Relaxed structures: R-3c AlF3(10-14) on I-42d CdSnAs2(110)

3 cells of AlF3(10-14) on 2 of CdSnAs2(110), with [3-2-1-1] along [1-10]; the film is strained by +3.3% and +0.8% in the plane and −1.0% along its normal. The learned potential PET-MAD placed the film on the substrate, for up to three pairs of terminations. DFT then relaxed up to 6 Å on each side of the interface, with the rest of the substrate held and the rest of the film rigid, and the same atoms of each slab alone.

The interface (48 Al, 44 As, 22 Cd, 144 F and 22 Sn atoms), relaxed in r2SCAN+rVV10:
280
Lattice="5.0674 7.0182 0 -9.7201 7.0182 0 0 0 57.6" pbc="T T F"
As -4.935 6.305 7.033
As 2.459 6.305 7.033
As -0.15 2.714 7.302
As -2.477 9.732 7.302
Cd -5.174 3.846 7.888
Cd 2.219 3.846 7.888
Sn -2.75 7.201 7.892
Sn 4.644 7.2 7.892
Cd -5.932 6.981 9.421
Cd 1.462 6.981 9.421
Sn -1.194 3.55 9.551
As -8.466 6.177 9.583
As -1.072 6.177 9.583
As -5.974 9.634 9.623
As 1.42 9.633 9.623
Sn -3.52 10.568 9.551
As 0.027 2.658 11.721
As -4.835 6.132 11.723
As 2.559 6.132 11.723
As -2.299 9.677 11.721
Cd -0.014 0.013 11.77
Sn 2.511 3.5 11.751
Cd -2.34 7.031 11.77
Sn 0.185 10.518 11.751
Cd -1.163 3.509 13.901
As -8.494 6.157 13.92
As -1.1 6.157 13.92
Sn -6.023 7.018 13.901
Sn 1.371 7.018 13.901
As -5.983 9.634 13.881
As 1.411 9.634 13.881
Cd -3.489 10.527 13.901
As -4.797 6.157 16.045
As 2.597 6.157 16.045
Sn 0 0 16.065
As 0.041 2.616 16.084
Cd -4.86 3.509 16.065
Cd 2.534 3.509 16.065
Sn -2.326 7.018 16.065
As -2.286 9.634 16.084
As -3.634 2.648 18.248
Sn -1.163 3.509 18.229
As -1.123 6.125 18.209
Cd -6.023 7.018 18.229
Cd 1.371 7.018 18.229
As -5.96 9.666 18.248
Sn -3.489 10.527 18.229
As -3.449 13.143 18.209
Cd 0 0 20.393
As 0.063 2.648 20.374
Sn -4.86 3.509 20.393
Sn 2.534 3.509 20.393
As -4.82 6.125 20.413
As 2.574 6.125 20.413
Cd -2.326 7.018 20.393
As -2.263 9.666 20.374
As -5.983 9.634 22.538
As 1.411 9.634 22.538
Cd -1.163 3.509 22.557
As -8.494 6.157 22.577
As -1.1 6.157 22.577
Sn -6.023 7.018 22.557
Sn 1.371 7.018 22.557
Cd -3.489 10.527 22.557
Cd 2.425 3.593 24.602
As -4.758 6.16 24.72
Sn -2.292 7.039 24.697
Sn 5.011 7.026 24.674
Cd 0.198 10.532 24.709
As -0.036 2.625 24.785
As 2.506 6.231 24.809
As -2.296 9.657 24.767
As -8.383 6.107 26.667
As -6.014 9.508 26.669
As -1.113 6.13 26.846
As 1.376 9.648 26.93
Sn -3.636 10.551 26.856
Sn -1.214 3.513 26.981
Cd -5.879 6.853 27.047
Cd 1.392 7.034 27.262
Sn 2.453 3.798 28.479
Cd -2.902 7.011 28.52
Cd 0.156 0.345 28.594
Sn -0.091 10.641 28.86
As -2.525 9.585 29.01
As 0.096 2.903 29.196
As 2.986 6.172 29.169
As -5.195 6.112 29.504
F -3.009 2.751 30.101
F -1.646 6.004 30.181
F -6.35 9.922 30.303
F -8.337 6.664 30.443
F -0.439 10.015 30.971
F 0.885 6.972 31.147
Al -7.161 6.316 31.619
Al 2.398 6.374 31.648
F -2.43 11.56 31.573
Al -2.495 2.733 31.718
F -1.92 7.991 31.686
F 3.161 8.077 31.669
Al -2.064 9.806 31.662
F -2.732 4.513 31.825
F 2.074 4.51 31.752
Al -2.103 6.204 31.784
F -6.723 8.072 31.804
Al -7.123 9.823 31.832
F 1.103 2.392 32.636
F 4.04 5.945 32.58
F -3.651 9.55 32.566
F -5.759 5.939 32.683
F -0.743 5.858 32.783
F 1.239 9.38 32.766
F -1.26 3.019 33.01
F -8.261 6.48 33.049
F -3.312 6.509 33.052
F -6.043 10.115 33.143
F -1.258 10.001 33.27
F 1.753 6.477 33.359
F -0.348 0.916 34.119
Al 0.111 2.65 34.144
Al -4.734 6.173 34.137
F -5.063 7.956 34.099
Al -4.595 9.693 34.134
Al -4.646 13.186 34.069
F -4.366 4.407 34.161
F 0.604 4.377 34.223
Al 0.246 6.158 34.239
F -0.202 7.908 34.209
Al 0.236 9.664 34.208
F -4.198 11.438 34.156
F 1.582 2.281 35.145
F -3.177 9.311 35.146
F -1.264 5.808 35.18
F 3.656 5.832 35.157
F -6.175 5.861 35.165
F 1.714 9.316 35.18
F -0.911 2.891 35.595
F -8.637 6.405 35.574
F -3.698 6.428 35.594
F -5.661 9.892 35.605
F 1.172 6.421 35.731
F -0.721 9.918 35.687
Al -2.339 2.545 36.64
F -2.745 4.306 36.625
F 2.184 4.306 36.625
Al -7.199 6.053 36.64
Al -2.27 6.053 36.64
Al 2.659 6.053 36.64
Al -7.13 9.563 36.64
Al -2.201 9.563 36.64
F -2.607 11.324 36.625
F -6.727 7.8 36.657
F -1.797 7.8 36.657
F 3.132 7.8 36.657
F 1.123 2.182 37.63
F -5.737 5.663 37.631
F -0.807 5.663 37.631
F -3.668 9.2 37.63
F 1.261 9.2 37.63
F -5.598 12.681 37.631
F -1.342 2.79 38.118
F -8.199 6.271 38.119
F -3.27 6.271 38.119
F 1.66 6.271 38.119
F -6.133 9.808 38.118
F -1.204 9.808 38.118
F -0.353 0.652 39.094
Al 0.122 2.399 39.109
F -4.334 4.146 39.126
F 0.595 4.146 39.126
Al -4.738 5.909 39.109
Al 0.191 5.909 39.109
F -5.144 7.67 39.094
F -0.215 7.67 39.094
Al -4.669 9.417 39.109
Al 0.26 9.417 39.109
F -4.196 11.165 39.126
Al -4.599 12.927 39.109
F -6.205 5.546 40.098
F -1.275 5.546 40.098
F 3.654 5.546 40.098
F -8.135 9.028 40.1
F -3.206 9.028 40.1
F 1.723 9.028 40.1
F -0.877 2.617 40.588
F -3.74 6.155 40.587
F 1.189 6.155 40.587
F -5.668 9.635 40.588
F -0.739 9.635 40.588
F -3.602 13.173 40.587
Al -2.345 2.255 41.577
F -2.751 4.016 41.562
F 2.178 4.016 41.562
Al -7.205 5.763 41.577
Al -2.276 5.763 41.577
Al 2.653 5.763 41.577
F -6.732 7.511 41.594
F -1.803 7.511 41.594
F 3.126 7.511 41.594
Al -7.136 9.274 41.577
Al -2.207 9.274 41.577
F -2.613 11.035 41.562
F 1.117 1.893 42.567
F -5.742 5.374 42.568
F -0.813 5.374 42.568
F -3.674 8.911 42.567
F 1.256 8.911 42.567
F -5.604 12.392 42.568
F -1.348 2.501 43.055
F -8.204 5.981 43.056
F -3.275 5.981 43.056
F 1.654 5.981 43.056
F -6.138 9.519 43.055
F -1.209 9.519 43.055
F -0.358 0.363 44.031
Al 0.117 2.11 44.046
Al -4.743 5.62 44.046
Al 0.186 5.62 44.046
F -5.149 7.381 44.031
F -0.22 7.381 44.031
Al -4.674 9.128 44.046
Al 0.255 9.128 44.046
Al -4.605 12.638 44.046
F -4.34 3.857 44.063
F 0.59 3.857 44.063
F -4.201 10.876 44.063
F -6.223 5.278 45.038
F -1.293 5.278 45.038
F 3.636 5.278 45.038
F -8.137 8.771 45.055
F -3.208 8.771 45.055
F 1.721 8.771 45.055
F -0.864 2.354 45.544
F -3.764 5.885 45.543
F 1.165 5.885 45.543
F -5.655 9.372 45.544
F -0.726 9.372 45.544
F -3.625 12.903 45.543
Al -2.33 2.003 46.53
F -2.762 3.756 46.489
F 2.167 3.756 46.489
Al -7.23 5.508 46.52
Al -2.301 5.508 46.52
Al 2.628 5.508 46.52
F -6.743 7.252 46.515
F -1.813 7.252 46.515
F 3.116 7.252 46.515
Al -7.121 9.022 46.53
Al -2.192 9.022 46.53
F -2.624 10.774 46.489
F -5.802 5.097 47.498
F -0.872 5.097 47.498
F -8.533 8.616 47.547
F -3.604 8.616 47.547
F 1.325 8.616 47.547
F -5.663 12.115 47.498
F -1.379 2.245 48.064
F -3.234 5.715 48.065
F 1.695 5.715 48.065
F -6.169 9.264 48.064
F -1.24 9.264 48.064
F -3.095 12.733 48.065
F -4.34 3.62 48.797
F 0.589 3.62 48.797
F -5.107 7.14 48.794
F -0.178 7.14 48.794
F 4.751 7.14 48.794
F -4.202 10.639 48.797
Al 0.124 1.879 48.94
Al -4.777 5.371 48.909
Al 0.152 5.371 48.909
Al -4.667 8.897 48.94
Al 0.262 8.897 48.94
Al -4.639 12.39 48.909
F -5.425 5.22 50.411
F -0.496 5.22 50.411
F -5.287 12.238 50.411
F 0.507 1.759 50.529
F -4.283 8.777 50.529
F 0.646 8.777 50.529

The strained slab of R-3c AlF3(10-14) alone (48 Al and 144 F atoms), relaxed in r2SCAN+rVV10:
192
Lattice="5.0674 7.0182 0 -9.7201 7.0182 0 0 0 33.6" pbc="T T F"
F -2.763 6.471 6.689
F 2.113 6.484 6.724
F -6.598 9.931 6.706
F -1.588 2.931 6.791
F -7.878 6.511 6.771
F -1.495 9.977 6.779
Al -2.268 6.304 8.241
Al -7.121 9.812 8.25
Al -2.294 2.8 8.261
F -2.73 4.554 8.344
Al -7.232 6.313 8.261
Al 2.655 6.307 8.254
Al -2.159 9.822 8.267
F 2.205 4.56 8.373
F -6.73 8.05 8.409
F -1.81 8.057 8.41
F 3.121 8.053 8.416
F -2.601 11.577 8.363
F 1.067 2.451 9.102
F -5.698 5.929 9.101
F -0.752 5.928 9.101
F 4.18 5.933 9.103
F -3.71 9.478 9.092
F 1.219 9.477 9.093
F -3.332 6.574 9.626
F -6.06 10.098 9.642
F -1.282 3.09 9.682
F -8.245 6.581 9.68
F 1.609 6.57 9.656
F -1.141 10.104 9.681
Al -4.748 6.183 10.637
Al 0.183 6.182 10.646
Al -4.643 9.69 10.639
Al 0.292 9.69 10.646
F -0.337 0.928 10.666
Al 0.146 2.671 10.653
F -4.338 4.429 10.69
F 0.593 4.426 10.689
F -5.126 7.948 10.653
F -0.195 7.949 10.65
F -4.193 11.443 10.684
Al -4.612 13.198 10.651
F 1.613 2.295 11.617
F -6.218 5.841 11.614
F -1.288 5.833 11.615
F 3.629 5.837 11.611
F -3.174 9.323 11.612
F 1.759 9.322 11.611
F -0.853 2.897 12.141
F -8.671 6.428 12.135
F -3.738 6.428 12.124
F 1.19 6.43 12.131
F -5.649 9.908 12.127
F -0.718 9.915 12.131
Al -2.337 2.55 13.112
F -2.743 4.311 13.097
F 2.186 4.311 13.097
Al -7.197 6.058 13.112
Al -2.268 6.058 13.112
Al 2.661 6.058 13.112
F -6.725 7.806 13.129
F -1.795 7.806 13.129
F 3.134 7.806 13.129
Al -7.128 9.568 13.112
Al -2.199 9.568 13.112
F -2.605 11.329 13.097
F 1.125 2.187 14.102
F -5.735 5.669 14.103
F -0.805 5.669 14.103
F -3.666 9.206 14.102
F 1.263 9.206 14.102
F -5.596 12.687 14.103
F -1.34 2.796 14.59
F -8.197 6.276 14.591
F -3.268 6.276 14.591
F 1.662 6.276 14.591
F -6.131 9.814 14.59
F -1.202 9.814 14.59
F -0.351 0.657 15.566
Al 0.124 2.404 15.581
F -4.332 4.152 15.598
F 0.597 4.152 15.598
Al -4.736 5.915 15.581
Al 0.193 5.915 15.581
F -5.142 7.676 15.566
F -0.213 7.676 15.566
Al -4.667 9.423 15.581
Al 0.263 9.423 15.581
F -4.194 11.17 15.598
Al -4.597 12.933 15.581
F -6.203 5.552 16.57
F -1.273 5.552 16.57
F 3.656 5.552 16.57
F -8.133 9.033 16.572
F -3.204 9.033 16.572
F 1.725 9.033 16.572
F -0.875 2.622 17.059
F -3.738 6.16 17.059
F 1.191 6.16 17.059
F -5.666 9.641 17.059
F -0.737 9.641 17.059
F -3.6 13.178 17.059
Al -2.343 2.261 18.049
F -2.749 4.022 18.034
F 2.18 4.022 18.034
Al -7.203 5.769 18.049
Al -2.274 5.769 18.049
Al 2.655 5.769 18.049
Al -7.134 9.279 18.049
Al -2.205 9.279 18.049
F -2.611 11.04 18.034
F -6.73 7.516 18.066
F -1.801 7.516 18.066
F 3.128 7.517 18.066
F 1.119 1.898 19.039
F -5.74 5.38 19.04
F -0.811 5.38 19.04
F -3.672 8.916 19.039
F 1.258 8.916 19.039
F -5.602 12.398 19.04
F -1.346 2.506 19.527
F -8.202 5.987 19.528
F -3.273 5.987 19.528
F 1.656 5.987 19.528
F -6.136 9.525 19.527
F -1.207 9.525 19.527
F -0.356 0.368 20.503
Al 0.119 2.115 20.517
F -4.338 3.863 20.535
F 0.592 3.863 20.535
Al -4.741 5.625 20.518
Al 0.188 5.625 20.518
F -5.147 7.386 20.503
F -0.218 7.386 20.503
Al -4.672 9.133 20.517
Al 0.257 9.133 20.517
F -4.199 10.881 20.535
Al -4.603 12.644 20.518
F -6.221 5.283 21.51
F -1.291 5.283 21.51
F 3.638 5.283 21.51
F -8.135 8.776 21.527
F -3.206 8.776 21.527
F 1.723 8.776 21.527
F -0.862 2.359 22.016
F -3.762 5.891 22.015
F 1.167 5.891 22.015
F -5.653 9.378 22.016
F -0.724 9.378 22.016
F -3.623 12.909 22.015
Al -2.328 2.009 23.002
F -2.76 3.762 22.96
F 2.169 3.762 22.96
Al -7.228 5.513 22.991
Al -2.299 5.513 22.991
Al 2.63 5.513 22.991
F -6.741 7.258 22.987
F -1.811 7.258 22.987
F 3.118 7.258 22.987
Al -7.119 9.027 23.002
Al -2.19 9.027 23.002
F -2.622 10.78 22.96
F -5.8 5.103 23.97
F -0.87 5.103 23.97
F -8.531 8.622 24.019
F -3.602 8.622 24.019
F 1.327 8.622 24.019
F -5.661 12.121 23.97
F -1.377 2.251 24.536
F -3.232 5.72 24.537
F 1.697 5.72 24.537
F -6.167 9.269 24.536
F -1.238 9.269 24.536
F -3.093 12.739 24.537
F -4.338 3.626 25.269
F 0.591 3.626 25.269
F -5.105 7.145 25.266
F -0.176 7.145 25.266
F 4.753 7.145 25.266
F -4.2 10.644 25.269
Al 0.126 1.884 25.412
Al -4.775 5.377 25.381
Al 0.154 5.377 25.381
Al -4.665 8.902 25.412
Al 0.264 8.902 25.412
Al -4.637 12.395 25.381
F -5.423 5.225 26.883
F -0.494 5.225 26.883
F -5.285 12.243 26.883
F 0.509 1.764 27.001
F -4.282 8.782 27.001
F 0.648 8.782 27.001

The interface (48 Al, 44 As, 22 Cd, 144 F and 22 Sn atoms), relaxed in r2SCAN+rVV10:
280
Lattice="5.0674 7.0182 0 -9.7201 7.0182 0 0 0 57.6" pbc="T T F"
As -4.935 6.305 7.062
As 2.459 6.305 7.062
As -0.15 2.714 7.331
As -2.477 9.732 7.331
Cd -5.174 3.846 7.917
Cd 2.219 3.846 7.917
Sn -2.75 7.201 7.921
Sn 4.644 7.2 7.921
Cd -5.932 6.981 9.45
Cd 1.462 6.981 9.45
Sn -1.194 3.55 9.58
As -8.466 6.177 9.612
As -1.072 6.177 9.612
Sn -3.52 10.568 9.58
As -5.974 9.634 9.652
As 1.42 9.633 9.652
Cd -0.014 0.013 11.798
As 0.027 2.658 11.75
Sn 2.511 3.5 11.779
As -4.835 6.132 11.752
As 2.559 6.132 11.752
Cd -2.34 7.031 11.798
As -2.299 9.677 11.75
Sn 0.185 10.518 11.779
Cd -1.163 3.509 13.93
As -8.494 6.157 13.949
As -1.1 6.157 13.949
Sn -6.023 7.018 13.93
Sn 1.371 7.018 13.93
As -5.983 9.634 13.91
As 1.411 9.634 13.91
Cd -3.489 10.527 13.93
Sn 0 0 16.094
As 0.041 2.616 16.113
Cd -4.86 3.509 16.094
Cd 2.534 3.509 16.094
As -4.797 6.157 16.074
As 2.597 6.157 16.074
Sn -2.326 7.018 16.094
As -2.286 9.634 16.113
As -1.123 6.125 18.238
As -3.449 13.143 18.238
As -3.634 2.648 18.277
Sn -1.163 3.509 18.258
Cd -6.023 7.018 18.258
Cd 1.371 7.018 18.258
As -5.96 9.666 18.277
Sn -3.489 10.527 18.258
Cd 0 0 20.422
As 0.063 2.648 20.402
Sn -4.86 3.509 20.422
Sn 2.534 3.509 20.422
As -4.82 6.125 20.441
As 2.574 6.125 20.441
Cd -2.326 7.018 20.422
As -2.263 9.666 20.402
Cd -1.163 3.509 22.586
As -8.494 6.157 22.605
As -1.1 6.157 22.605
Sn -6.023 7.018 22.586
Sn 1.371 7.018 22.586
As -5.983 9.634 22.567
As 1.411 9.634 22.567
Cd -3.489 10.527 22.586
Cd -4.964 3.598 24.633
Cd 2.526 3.52 24.736
Sn -9.685 7.043 24.725
Sn -2.384 7.032 24.702
As 0.035 2.641 24.796
As -4.889 6.237 24.84
As 2.637 6.167 24.751
As -2.359 9.651 24.816
As -0.991 6.115 26.698
As 1.389 9.518 26.704
Sn -1.298 3.539 26.883
As -3.441 13.156 26.873
As -6.019 9.655 26.96
Sn -3.541 10.541 27.008
Cd 1.515 6.859 27.078
Cd -6.005 7.041 27.287
Sn -4.953 3.803 28.504
Cd 4.492 7.012 28.552
Cd -2.179 7.373 28.619
Sn 2.235 3.624 28.892
As -0.203 2.567 29.049
As -4.413 6.174 29.193
As -2.243 9.932 29.222
As 2.2 6.114 29.537
F -5.342 9.771 30.14
F -3.969 13.018 30.21
F -4.024 2.908 30.326
F -0.951 6.667 30.469
F 1.884 2.992 31.001
F -6.514 6.969 31.171
F -0.108 4.543 31.605
Al 0.227 6.318 31.646
F 0.403 0.977 31.718
Al 0.26 2.789 31.694
Al -5 6.374 31.673
F -4.236 8.075 31.711
F -5.329 4.511 31.778
F 0.666 8.075 31.835
Al -4.821 9.75 31.755
Al -4.429 13.226 31.813
Al 0.271 9.827 31.859
F -5.047 11.531 31.859
F -1.326 2.525 32.599
F -3.357 5.941 32.611
F 1.638 5.948 32.705
F -1.221 9.416 32.671
F -6.159 9.379 32.8
F -3.07 12.874 32.811
F -3.579 10.048 33.043
F -0.87 6.483 33.08
F 4.075 6.512 33.078
F -3.719 3.099 33.174
F 1.071 2.983 33.297
F -5.644 6.481 33.385
Al -2.32 6.167 34.096
F 2.318 7.956 34.12
Al -2.272 2.674 34.163
F -1.881 4.421 34.182
F 3.025 4.406 34.2
Al 2.654 6.173 34.164
F -7.607 7.91 34.245
F -2.674 7.932 34.154
Al -7.163 9.665 34.241
Al -2.214 9.665 34.177
Al -7.149 6.162 34.265
F -1.725 11.394 34.253
F -0.844 2.298 35.166
F -3.742 5.832 35.178
F 1.214 5.858 35.191
F -5.681 9.32 35.206
F -0.744 9.293 35.174
F -3.588 12.826 35.21
F -3.335 2.868 35.639
F -1.247 6.417 35.603
F 3.695 6.429 35.617
F -3.236 9.898 35.628
F 1.607 2.902 35.727
F -6.225 6.429 35.759
F 0.526 0.783 36.686
Al 0.122 2.546 36.669
F -5.213 4.307 36.654
F -0.284 4.307 36.654
Al -4.738 6.054 36.669
Al 0.192 6.054 36.669
F -4.265 7.801 36.686
F 0.664 7.801 36.686
Al -4.668 9.564 36.669
Al 0.261 9.564 36.669
F -5.074 11.325 36.654
Al -4.599 13.072 36.669
F -1.344 2.183 37.659
F -3.275 5.665 37.66
F 1.654 5.665 37.66
F -6.135 9.201 37.659
F -1.206 9.201 37.659
F -3.137 12.683 37.66
F -3.809 2.791 38.147
F 1.12 2.791 38.147
F -5.737 6.272 38.148
F -0.808 6.272 38.148
F 4.121 6.272 38.148
F -3.671 9.81 38.147
Al -2.345 2.4 39.138
Al -7.205 5.91 39.138
Al -2.276 5.91 39.138
Al 2.653 5.91 39.138
F -7.611 7.671 39.123
F -2.682 7.671 39.123
F 2.247 7.671 39.123
Al -7.136 9.418 39.138
Al -2.207 9.418 39.138
F -1.872 4.148 39.155
F -6.663 11.166 39.155
F -1.734 11.166 39.155
F -0.882 2.011 40.129
F -3.743 5.548 40.127
F 1.186 5.548 40.127
F -5.673 9.029 40.129
F -0.744 9.029 40.129
F -3.604 12.566 40.127
F -3.344 2.618 40.616
F 1.585 2.618 40.616
F -6.207 6.156 40.616
F -1.278 6.156 40.616
F 3.651 6.156 40.616
F -3.206 9.636 40.616
Al 0.117 2.257 41.606
F -5.218 4.018 41.591
F -0.289 4.018 41.591
Al -4.743 5.765 41.606
Al 0.186 5.765 41.606
F -9.2 7.512 41.623
F -4.27 7.512 41.623
F 0.659 7.512 41.623
Al -4.674 9.275 41.606
Al 0.255 9.275 41.606
F -5.08 11.036 41.591
Al -4.605 12.783 41.606
F -1.35 1.894 42.596
F -3.28 5.375 42.597
F 1.649 5.375 42.597
F -6.141 8.912 42.596
F -1.212 8.912 42.596
F -3.142 12.394 42.597
F 1.114 2.502 43.084
F -5.743 5.983 43.085
F -0.813 5.983 43.085
F 4.116 5.983 43.085
F -3.677 9.521 43.084
F 1.253 9.521 43.084
Al -2.351 2.111 44.075
F -1.878 3.859 44.092
Al -7.211 5.621 44.075
Al -2.282 5.621 44.075
Al 2.648 5.621 44.075
F -7.617 7.382 44.06
F -2.688 7.382 44.06
F 2.242 7.382 44.06
Al -7.142 9.129 44.075
Al -2.212 9.129 44.075
F -6.669 10.877 44.092
F -1.74 10.877 44.092
F -0.887 1.738 45.074
F -3.757 5.273 45.07
F 1.172 5.273 45.07
F -5.678 8.757 45.074
F -0.749 8.757 45.074
F -3.619 12.292 45.07
F 1.599 2.336 45.576
F -6.23 5.876 45.574
F -1.301 5.876 45.574
F 3.628 5.876 45.574
F -3.191 9.354 45.576
F 1.738 9.354 45.576
F -0.292 3.745 46.513
Al -4.769 5.5 46.549
Al 0.16 5.5 46.549
F -9.206 7.24 46.543
F -4.276 7.24 46.543
F 0.653 7.24 46.543
F -5.083 10.763 46.513
F -0.154 10.763 46.513
Al -4.631 12.518 46.549
Al 0.128 1.988 46.552
Al -4.663 9.006 46.552
Al 0.266 9.006 46.552
F -3.351 5.089 47.541
F 1.579 5.089 47.541
F -3.212 12.107 47.541
F -1.292 1.589 47.551
F -6.083 8.608 47.551
F -1.154 8.608 47.551
F 1.065 2.24 48.093
F -5.702 5.717 48.094
F -0.773 5.717 48.094
F -3.726 9.258 48.093
F 1.204 9.258 48.093
F -5.564 12.735 48.094
F -1.895 3.613 48.822
F -7.604 7.136 48.813
F -2.675 7.136 48.813
F 2.255 7.136 48.813
F -6.686 10.632 48.822
F -1.757 10.632 48.822
Al -7.237 5.373 48.947
Al -2.308 5.373 48.947
Al 2.621 5.373 48.947
Al -2.34 1.866 48.951
Al -7.131 8.884 48.951
Al -2.202 8.884 48.951
F -1.798 1.714 50.5
F -2.886 5.231 50.479
F 2.043 5.231 50.479
F -6.589 8.732 50.5
F -1.66 8.732 50.5
F -2.748 12.249 50.479

The strained slab of R-3c AlF3(10-14) alone (48 Al and 144 F atoms), relaxed in r2SCAN+rVV10:
192
Lattice="5.0674 7.0182 0 -9.7201 7.0182 0 0 0 33.6" pbc="T T F"
F 0.675 2.915 6.742
F -5.158 6.457 6.704
F 4.453 6.51 6.791
F -3.882 9.924 6.827
F -3.962 2.948 6.862
F -0.624 6.564 6.87
Al 0.13 2.792 8.28
Al -4.716 6.286 8.268
Al 0.146 6.321 8.297
Al -4.611 9.805 8.295
Al 0.319 9.815 8.292
Al -4.632 13.322 8.286
F 0.508 1.028 8.431
F -5.207 4.544 8.37
F -0.256 4.561 8.38
F 0.672 8.051 8.431
F -5.049 11.563 8.378
F -4.282 8.039 8.453
F -1.404 2.461 9.133
F -8.165 5.926 9.123
F -3.21 5.914 9.143
F 1.693 5.933 9.122
F -6.171 9.472 9.118
F -1.237 9.463 9.119
F -5.8 6.545 9.647
F -3.752 3.09 9.719
F 1.188 3.072 9.669
F -0.843 6.57 9.731
F 4.066 6.559 9.695
F -3.597 10.097 9.707
Al -2.325 2.67 10.689
F -1.868 4.423 10.731
F 3.049 4.422 10.708
Al -7.216 6.172 10.663
Al -2.283 6.177 10.69
Al 2.631 6.176 10.672
F -7.592 7.941 10.666
F -2.661 7.942 10.688
F 2.257 7.945 10.695
Al -7.11 9.684 10.665
Al -2.167 9.681 10.673
F -1.722 11.437 10.709
F -0.859 2.293 11.649
F -3.761 5.837 11.643
F 1.16 5.833 11.643
F -5.646 9.31 11.639
F -0.706 9.312 11.643
F -3.623 12.862 11.64
F -6.196 6.428 12.14
F -3.313 2.895 12.187
F 1.602 2.884 12.153
F -1.288 6.431 12.177
F 3.651 6.422 12.153
F -3.179 9.901 12.162
Al 0.123 2.546 13.144
F -5.213 4.308 13.129
F -0.283 4.308 13.129
Al -4.737 6.055 13.144
Al 0.192 6.055 13.144
Al -4.668 9.565 13.144
Al 0.261 9.565 13.144
F -5.074 11.326 13.129
Al -4.599 13.073 13.144
F 0.526 0.784 13.161
F -4.264 7.802 13.161
F 0.665 7.802 13.161
F -1.344 2.184 14.134
F -3.274 5.665 14.135
F 1.655 5.665 14.135
F -6.135 9.202 14.134
F -1.206 9.202 14.134
F -3.136 12.684 14.135
F -3.809 2.792 14.622
F 1.12 2.792 14.622
F -5.737 6.273 14.623
F -0.807 6.273 14.623
F 4.122 6.273 14.623
F -3.671 9.81 14.622
Al -2.345 2.401 15.612
F -1.872 4.148 15.63
Al -7.205 5.911 15.613
Al -2.276 5.911 15.613
Al 2.654 5.911 15.613
F -7.611 7.672 15.597
F -2.682 7.672 15.597
F 2.247 7.672 15.597
Al -7.136 9.419 15.612
Al -2.206 9.419 15.612
F -6.663 11.167 15.63
F -1.734 11.167 15.63
F -0.882 2.012 16.603
F -3.742 5.548 16.602
F 1.187 5.548 16.602
F -5.673 9.03 16.603
F -0.744 9.03 16.603
F -3.604 12.567 16.602
F -3.344 2.619 17.091
F 1.585 2.619 17.091
F -6.207 6.157 17.09
F -1.278 6.157 17.09
F 3.651 6.157 17.09
F -3.206 9.637 17.091
Al 0.117 2.257 18.081
F -5.218 4.018 18.066
F -0.289 4.018 18.066
Al -4.743 5.765 18.081
Al 0.186 5.765 18.081
F -9.199 7.513 18.098
F -4.27 7.513 18.098
F 0.659 7.513 18.098
Al -4.674 9.275 18.081
Al 0.255 9.275 18.081
F -5.08 11.037 18.066
Al -4.605 12.784 18.081
F -1.35 1.895 19.071
F -3.28 5.376 19.072
F 1.649 5.376 19.072
F -6.141 8.913 19.071
F -1.212 8.913 19.071
F -3.142 12.394 19.072
F 1.115 2.503 19.559
F -5.742 5.983 19.56
F -0.813 5.983 19.56
F 4.116 5.983 19.56
F -3.676 9.521 19.559
F 1.253 9.521 19.559
Al -2.35 2.112 20.549
Al -7.21 5.622 20.55
Al -2.281 5.622 20.55
Al 2.648 5.622 20.55
F -7.616 7.383 20.534
F -2.687 7.383 20.534
F 2.242 7.383 20.534
Al -7.141 9.13 20.549
Al -2.212 9.13 20.549
F -1.877 3.859 20.567
F -6.668 10.877 20.567
F -1.739 10.877 20.567
F -0.887 1.739 21.549
F -3.757 5.274 21.545
F 1.172 5.274 21.545
F -5.678 8.757 21.549
F -0.749 8.757 21.549
F -3.619 12.292 21.545
F -6.23 5.877 22.049
F -1.301 5.877 22.049
F 3.628 5.877 22.049
F 1.6 2.337 22.051
F -3.191 9.355 22.051
F 1.738 9.355 22.051
Al 0.128 1.989 23.027
F -0.292 3.745 22.988
Al -4.769 5.501 23.024
Al 0.161 5.501 23.024
F -9.205 7.241 23.018
F -4.276 7.241 23.018
F 0.653 7.241 23.018
Al -4.663 9.007 23.027
Al 0.267 9.007 23.027
F -5.083 10.764 22.988
F -0.154 10.764 22.988
Al -4.63 12.519 23.024
F -1.292 1.59 24.026
F -3.35 5.09 24.016
F 1.579 5.09 24.016
F -6.083 8.608 24.026
F -1.154 8.608 24.026
F -3.212 12.108 24.016
F 1.066 2.241 24.568
F -5.702 5.717 24.569
F -0.773 5.717 24.569
F -3.725 9.259 24.568
F 1.204 9.259 24.568
F -5.564 12.736 24.569
F -1.895 3.614 25.296
F -7.603 7.137 25.288
F -2.674 7.137 25.288
F 2.255 7.137 25.288
F -6.686 10.632 25.296
F -1.757 10.632 25.296
Al -2.34 1.866 25.426
Al -7.237 5.374 25.421
Al -2.308 5.374 25.421
Al 2.621 5.374 25.421
Al -7.13 8.885 25.426
Al -2.201 8.885 25.426
F -1.798 1.714 26.975
F -2.886 5.231 26.954
F 2.044 5.231 26.954
F -6.589 8.732 26.975
F -1.66 8.732 26.975
F -2.747 12.25 26.954
